Relaxed structures: V2SiN2S2

Biaxial strain was applied to V2SiN2S2 in the (0001) plane. Positive strain is tensile. Indices refer to the conventional cell of the ordered crystal (P-6m2). The atoms and the rest of the lattice relaxed, so that the only stress is the imposed one.

V2SiN2S2 (P-6m2), -0.8% biaxial strain in the (0001) plane, relaxed in PBE (VASP):
{"group": "P-6m2", "cell": {"a": 2.996, "c": 10.395}, "sites": [["N", "1a", 0, 0, 0], ["N", "1f", "2/3", "1/3", 0.5], ["S", "2g", 0, 0, 0.2678], ["Si", "1b", 0, 0, 0.5], ["V", "2h", "1/3", "2/3", 0.1242]]}

V2SiN2S2 (P-6m2), -1.6% biaxial strain in the (0001) plane, relaxed in PBE (VASP):
{"group": "P-6m2", "cell": {"a": 2.972, "c": 10.427}, "sites": [["N", "1a", 0, 0, 0], ["N", "1f", "2/3", "1/3", 0.5], ["S", "2g", 0, 0, 0.268], ["Si", "1b", 0, 0, 0.5], ["V", "2h", "1/3", "2/3", 0.1239]]}

V2SiN2S2 (P-6m2), -2.4% biaxial strain in the (0001) plane, relaxed in PBE (VASP):
{"group": "P-6m2", "cell": {"a": 2.948, "c": 10.46}, "sites": [["N", "1a", 0, 0, 0], ["N", "1f", "2/3", "1/3", 0.5], ["S", "2g", 0, 0, 0.2682], ["Si", "1b", 0, 0, 0.5], ["V", "2h", "1/3", "2/3", 0.1237]]}

V2SiN2S2 (P-6m2), -2.4% biaxial strain in the (0001) plane, other dimensions held, relaxed in PBE (VASP):
{"group": "P-6m2", "cell": {"a": 2.948, "c": 10.364}, "sites": [["N", "1a", 0, 0, 0], ["N", "1f", "2/3", "1/3", 0.5], ["S", "2g", 0, 0, 0.2691], ["Si", "1b", 0, 0, 0.5], ["V", "2h", "1/3", "2/3", 0.1242]]}
